Relaxed surfaces of Y2Mo4O15 (P21/c)

Miller indices refer to the conventional cell with roughly a = 6.8 Å, b = 9.6 Å, c = 10.5 Å, beta = 105.6°. A slab's termination, or an adsorbate's site, needn't be the most stable one. Unless it was free, the lattice is the bulk crystal's, which may come from another functional.

A (011) slab with H added as an adsorbate (1 H, 16 Mo, 60 O and 8 Y atoms, net moment 1 μB), relaxed in r2SCAN+U with the first 25 atoms held:
85
Lattice="6.8115 0 0 2.8 14.0249 0 0 0 28.9849" pbc="T T F"
O 3.985 11.627 6.345
O 3.728 4.469 6.816
O 6.686 12.519 6.757
O 4.803 1.139 7.273
O 1.532 6.014 7.639
O 8.708 10.203 7.595
O 1.42 3.094 7.709
Mo 3.073 11.562 7.762
Mo 6.616 13.808 7.838
O 2.127 0.321 7.864
Y 8.107 8.161 7.916
O 5.899 8.528 7.907
Mo 2.479 4.504 7.952
O 9.089 13.157 8.037
Y 6.907 1.34 8.111
O 3.34 7.941 8.809
O 5.657 3.124 8.978
O 4.135 11.188 9.16
Mo 5.01 7.952 9.319
O 3.258 4.481 9.602
O 5.372 6.17 9.612
O 6.892 13.375 9.686
O 7.422 7.971 9.979
Mo 5.69 4.38 10.167
O 7.011 1.05 10.289
O 7.382 4.502 10.585
O 5.011 8.96 10.732
O 8.98 12.19 11.194
Mo 7.307 12.676 11.347
Y 4.141 11 11.404
O 4.838 13.222 11.531
Mo 8.254 8.002 11.588
Mo 1.247 0.782 11.689
O 2.432 2.084 11.699
O 4.882 3.939 11.651
O 2.505 6.605 11.683
O 2.415 9.445 11.693
O 6.441 11.193 11.735
Y 2.592 4.324 11.8
O 7.335 13.856 12.626
O 7.068 7.887 12.876
O 0.274 0.838 13.14
O 0.896 4.09 13.316
O 3.708 11.045 13.664
O 3.5 4.996 13.827
O 4.345 7.681 14.608
Y 5.427 0.52 14.662
O 3.172 0.791 14.816
O 5.571 2.802 14.767
Mo 6.736 4.111 14.769
O 8.408 9.434 14.849
O 8.228 12.276 14.809
Mo 2.516 10.917 14.947
O 5.923 5.686 14.957
Mo 3.539 6.21 15.076
Y 6.671 7.941 15.129
O 1.865 6.663 15.255
O 0.608 0.304 15.831
O 5.686 9.769 15.864
O 0.972 3.861 16.179
Mo 2.295 0.422 16.289
O 3.318 11.019 16.571
O 3.974 5.619 16.836
O 5.506 12.806 16.946
O 4.898 0.519 16.955
O 6.81 7.411 17.339
Mo 5.559 10.874 17.256
O 2.355 1.752 17.444
O 7.323 10.774 17.785
Y 1.121 3.4 18.297
O 5.779 4.386 18.547
Mo 4.172 5.085 18.606
O 1.946 5.527 18.569
Y 2.438 10.766 18.611
Mo 5.459 0.478 18.652
Mo 7.896 7.176 18.725
O 2.209 8.547 18.839
O 4.669 10.565 18.773
O 6.745 1.686 18.909
O 8.866 12.894 19.148
O 3.249 3.522 19.314
H 3.693 2.639 19.44
O 4.149 0.995 19.644
O 4.299 6.354 19.682
O 6.981 7.131 20.143

A (011) slab with H added as an adsorbate (1 H, 16 Mo, 60 O and 8 Y atoms, net moment 1 μB), relaxed in r2SCAN+U with the first 25 atoms held:
85
Lattice="6.8115 0 0 2.8 14.0249 0 0 0 28.9849" pbc="T T F"
O 3.985 11.627 6.345
O 3.728 4.469 6.816
O 6.686 12.519 6.757
O 4.803 1.139 7.273
O 1.532 6.014 7.639
O 8.708 10.203 7.595
O 1.42 3.094 7.709
Mo 3.073 11.562 7.762
Mo 6.616 13.808 7.838
O 2.127 0.321 7.864
Y 8.107 8.161 7.916
O 5.899 8.528 7.907
Mo 2.479 4.504 7.952
O 9.089 13.157 8.037
Y 6.907 1.34 8.111
O 3.34 7.941 8.809
O 5.657 3.124 8.978
O 4.135 11.188 9.16
Mo 5.01 7.952 9.319
O 3.258 4.481 9.602
O 5.372 6.17 9.612
O 6.892 13.375 9.686
O 7.422 7.971 9.979
Mo 5.69 4.38 10.167
O 7.011 1.05 10.289
O 7.382 4.5 10.587
O 5.007 8.958 10.735
O 8.969 12.18 11.19
Mo 7.296 12.661 11.341
Y 4.129 10.985 11.404
O 4.835 13.207 11.52
O 4.884 3.933 11.649
Mo 8.25 7.987 11.591
Mo 1.253 0.773 11.679
O 2.445 2.065 11.696
O 2.506 6.594 11.679
O 2.407 9.433 11.704
O 6.435 11.176 11.717
Y 2.599 4.317 11.814
O 7.316 13.833 12.634
O 7.065 7.858 12.878
O 0.276 0.826 13.13
O 0.902 4.025 13.304
O 3.694 11.039 13.663
O 3.505 4.961 13.848
Y 5.429 0.476 14.628
O 5.602 2.731 14.795
Mo 6.784 4.032 14.785
O 4.373 7.6 14.752
O 8.204 12.231 14.838
O 3.208 0.801 14.902
O 8.435 9.389 14.851
O 5.984 5.602 14.996
Mo 2.515 10.884 14.956
Y 6.681 7.868 15.148
Mo 3.529 6.123 15.152
O 1.859 6.606 15.306
O 0.584 0.146 15.768
O 5.757 9.768 15.831
O 1.065 3.732 16.155
Mo 2.242 0.332 16.289
O 3.351 10.966 16.569
O 3.947 5.433 16.844
O 5.575 12.759 16.934
O 5.055 0.502 17.069
Mo 5.617 10.825 17.245
O 6.759 7.45 17.361
O 2.256 1.564 17.534
O 7.379 10.788 17.795
Y 1.175 3.412 18.308
O 5.905 4.314 18.538
O 1.854 5.53 18.542
Mo 4.234 4.893 18.644
Y 2.5 10.65 18.602
Mo 5.524 0.421 18.745
Mo 7.852 7.159 18.738
O 2.23 8.495 18.841
O 4.723 10.512 18.763
O 6.75 1.63 19.045
O 3.297 3.448 19.191
O 8.95 12.863 19.189
H 3.703 1.765 19.64
O 4.081 0.863 19.802
O 4.248 6.105 19.805
O 6.954 7.145 20.167

A (011) slab with H added as an adsorbate (1 H, 16 Mo, 60 O and 8 Y atoms, net moment 1 μB), relaxed in r2SCAN+U with the first 25 atoms held:
85
Lattice="6.8115 0 0 2.8 14.0249 0 0 0 28.9849" pbc="T T F"
O 3.985 11.627 6.345
O 3.728 4.469 6.816
O 6.686 12.519 6.757
O 4.803 1.139 7.273
O 1.532 6.014 7.639
O 8.708 10.203 7.595
O 1.42 3.094 7.709
Mo 3.073 11.562 7.762
Mo 6.616 13.808 7.838
O 2.127 0.321 7.864
Y 8.107 8.161 7.916
O 5.899 8.528 7.907
Mo 2.479 4.504 7.952
O 9.089 13.157 8.037
Y 6.907 1.34 8.111
O 3.34 7.941 8.809
O 5.657 3.124 8.978
O 4.135 11.188 9.16
Mo 5.01 7.952 9.319
O 3.258 4.481 9.602
O 5.372 6.17 9.612
O 6.892 13.375 9.686
O 7.422 7.971 9.979
Mo 5.69 4.38 10.167
O 7.011 1.05 10.289
O 7.379 4.504 10.599
O 5.012 8.963 10.731
O 8.969 12.216 11.223
Y 4.138 11.003 11.385
Mo 7.291 12.687 11.358
O 4.837 13.22 11.523
O 4.882 3.925 11.646
Mo 8.26 8.006 11.579
Mo 1.236 0.777 11.696
O 2.422 2.072 11.711
O 2.508 6.61 11.673
O 2.414 9.456 11.681
O 6.442 11.192 11.725
Y 2.604 4.325 11.828
O 7.289 13.846 12.665
O 7.058 7.891 12.852
O 0.259 0.807 13.149
O 0.937 4.009 13.343
O 3.74 11.036 13.641
O 3.519 5.022 13.822
Y 5.389 0.542 14.67
O 5.614 2.778 14.833
Mo 6.795 4.082 14.808
O 4.401 7.696 14.774
O 8.398 9.448 14.801
O 8.278 12.281 14.842
O 3.107 0.945 14.863
O 6.002 5.666 14.923
Mo 2.545 10.898 14.917
Mo 3.535 6.198 15.121
Y 6.695 7.869 15.089
O 1.851 6.687 15.251
O 5.803 9.894 15.806
O 0.602 0.312 15.879
O 1.036 3.864 16.216
Mo 2.283 0.47 16.33
O 3.379 10.913 16.527
O 3.957 5.524 16.765
O 4.717 0.39 16.906
O 5.427 12.703 16.89
Mo 5.786 10.928 17.197
O 6.807 7.672 17.355
O 2.255 1.712 17.526
O 7.454 10.94 17.724
Y 0.994 3.567 18.386
Mo 5.487 0.372 18.554
O 5.886 4.61 18.616
O 1.86 5.771 18.604
O 4.891 10.349 18.608
Y 2.691 10.772 18.584
Mo 4.09 5.065 18.657
O 6.523 1.795 18.805
Mo 7.784 7.34 18.797
O 9.268 12.901 18.863
O 2.089 8.72 19.028
O 3.231 3.628 19.15
O 4.238 0.373 19.691
O 4.232 6.473 19.87
H 5.144 6.784 20.079
O 6.76 7.267 20.165

A (011) slab with H added as an adsorbate (1 H, 16 Mo, 60 O and 8 Y atoms, net moment 1 μB), relaxed in r2SCAN+U with the first 25 atoms held:
85
Lattice="6.8115 0 0 2.8 14.0249 0 0 0 28.9849" pbc="T T F"
O 3.985 11.627 6.345
O 3.728 4.469 6.816
O 6.686 12.519 6.757
O 4.803 1.139 7.273
O 1.532 6.014 7.639
O 8.708 10.203 7.595
O 1.42 3.094 7.709
Mo 3.073 11.562 7.762
Mo 6.616 13.808 7.838
O 2.127 0.321 7.864
Y 8.107 8.161 7.916
O 5.899 8.528 7.907
Mo 2.479 4.504 7.952
O 9.089 13.157 8.037
Y 6.907 1.34 8.111
O 3.34 7.941 8.809
O 5.657 3.124 8.978
O 4.135 11.188 9.16
Mo 5.01 7.952 9.319
O 3.258 4.481 9.602
O 5.372 6.17 9.612
O 6.892 13.375 9.686
O 7.422 7.971 9.979
Mo 5.69 4.38 10.167
O 7.011 1.05 10.289
O 7.38 4.506 10.587
O 5.013 8.963 10.731
O 8.972 12.201 11.207
Mo 7.297 12.679 11.349
Y 4.138 10.998 11.39
O 4.84 13.215 11.519
Mo 8.26 8.005 11.581
Mo 1.247 0.776 11.688
O 2.437 2.067 11.694
O 4.885 3.935 11.652
O 2.506 6.608 11.672
O 2.419 9.452 11.683
O 6.441 11.191 11.734
Y 2.602 4.324 11.827
O 7.312 13.853 12.64
O 7.07 7.899 12.866
O 0.28 0.808 13.149
O 0.903 3.976 13.291
O 3.698 11.036 13.654
O 3.458 5.017 13.841
Y 5.402 0.539 14.643
Mo 6.742 4.067 14.741
O 4.372 7.69 14.744
O 3.119 0.86 14.812
O 5.544 2.774 14.764
O 8.229 12.282 14.826
O 5.988 5.668 14.852
O 8.366 9.458 14.861
Mo 2.508 10.914 14.936
Mo 3.505 6.204 15.133
Y 6.658 7.865 15.104
O 1.829 6.702 15.311
O 5.695 9.876 15.819
O 0.607 0.313 15.869
O 0.973 3.829 16.149
Mo 2.293 0.467 16.297
O 3.332 11.004 16.556
O 3.99 5.538 16.756
O 4.754 0.381 16.905
O 5.432 12.728 16.94
Mo 5.71 10.92 17.204
O 2.332 1.774 17.424
O 6.711 7.581 17.355
O 7.383 10.856 17.701
Y 0.92 3.524 18.322
O 1.865 5.641 18.5
Mo 5.442 0.376 18.579
O 5.773 4.38 18.567
O 4.817 10.377 18.629
Y 2.605 10.726 18.596
Mo 4.059 5.152 18.7
Mo 7.806 7.247 18.718
O 6.71 1.588 18.752
O 2.127 8.635 18.862
O 8.934 12.799 19.064
O 3.076 3.553 19.356
H 3.554 2.713 19.481
O 4.175 0.809 19.638
O 4.26 6.351 19.842
O 6.92 7.192 20.148

A (011) slab (16 Mo, 60 O and 8 Y atoms), relaxed in r2SCAN+U with the first 25 atoms held:
84
Lattice="6.8115 0 0 2.8 14.0249 0 0 0 28.9849" pbc="T T F"
O 3.985 11.627 6.345
O 3.728 4.469 6.816
O 6.686 12.519 6.757
O 4.803 1.139 7.273
O 1.532 6.014 7.639
O 8.708 10.203 7.595
O 1.42 3.094 7.709
Mo 3.073 11.562 7.762
Mo 6.616 13.808 7.838
O 2.127 0.321 7.864
Y 8.107 8.161 7.916
O 5.899 8.528 7.907
Mo 2.479 4.504 7.952
O 9.089 13.157 8.037
Y 6.907 1.34 8.111
O 3.34 7.941 8.809
O 5.657 3.124 8.978
O 4.135 11.188 9.16
Mo 5.01 7.952 9.319
O 3.258 4.481 9.602
O 5.372 6.17 9.612
O 6.892 13.375 9.686
O 7.422 7.971 9.979
Mo 5.69 4.38 10.167
O 7.011 1.05 10.289
O 7.38 4.503 10.596
O 5.012 8.962 10.732
O 8.976 12.213 11.217
Y 4.143 11.002 11.385
Mo 7.298 12.686 11.356
O 4.845 13.223 11.519
O 4.88 3.934 11.648
Mo 8.26 8.004 11.58
Mo 1.244 0.779 11.69
O 2.424 2.081 11.706
O 2.515 6.612 11.67
O 2.411 9.455 11.682
O 6.447 11.194 11.726
Y 2.599 4.331 11.824
O 7.304 13.849 12.659
O 7.064 7.878 12.857
O 0.279 0.807 13.151
O 0.925 4.061 13.342
O 3.752 11.013 13.634
O 3.513 5.04 13.834
Y 5.417 0.534 14.67
O 3.137 0.932 14.846
O 5.596 2.784 14.791
Mo 6.774 4.088 14.805
O 4.369 7.697 14.765
O 8.405 9.435 14.809
O 8.301 12.279 14.823
Mo 2.556 10.887 14.912
O 5.97 5.667 14.978
Mo 3.517 6.205 15.136
Y 6.673 7.89 15.105
O 1.838 6.677 15.271
O 5.804 9.93 15.759
O 0.637 0.363 15.898
O 1.01 3.818 16.204
Mo 2.327 0.485 16.327
O 3.395 10.92 16.513
O 3.92 5.521 16.809
O 4.758 0.384 16.891
O 5.445 12.72 16.881
Mo 5.808 10.938 17.172
O 6.685 7.705 17.331
O 2.358 1.741 17.516
O 7.479 10.947 17.682
Y 1.109 3.526 18.382
Mo 5.538 0.361 18.54
O 1.724 5.733 18.461
O 5.888 4.547 18.625
O 4.919 10.362 18.584
Y 2.711 10.729 18.577
Mo 4.199 5.084 18.656
Mo 7.743 7.33 18.731
O 6.596 1.772 18.783
O 2.113 8.686 18.898
O 9.286 12.876 18.854
O 3.212 3.727 19.222
O 4.289 0.396 19.676
O 4.13 6.372 19.738
O 6.828 7.271 20.147
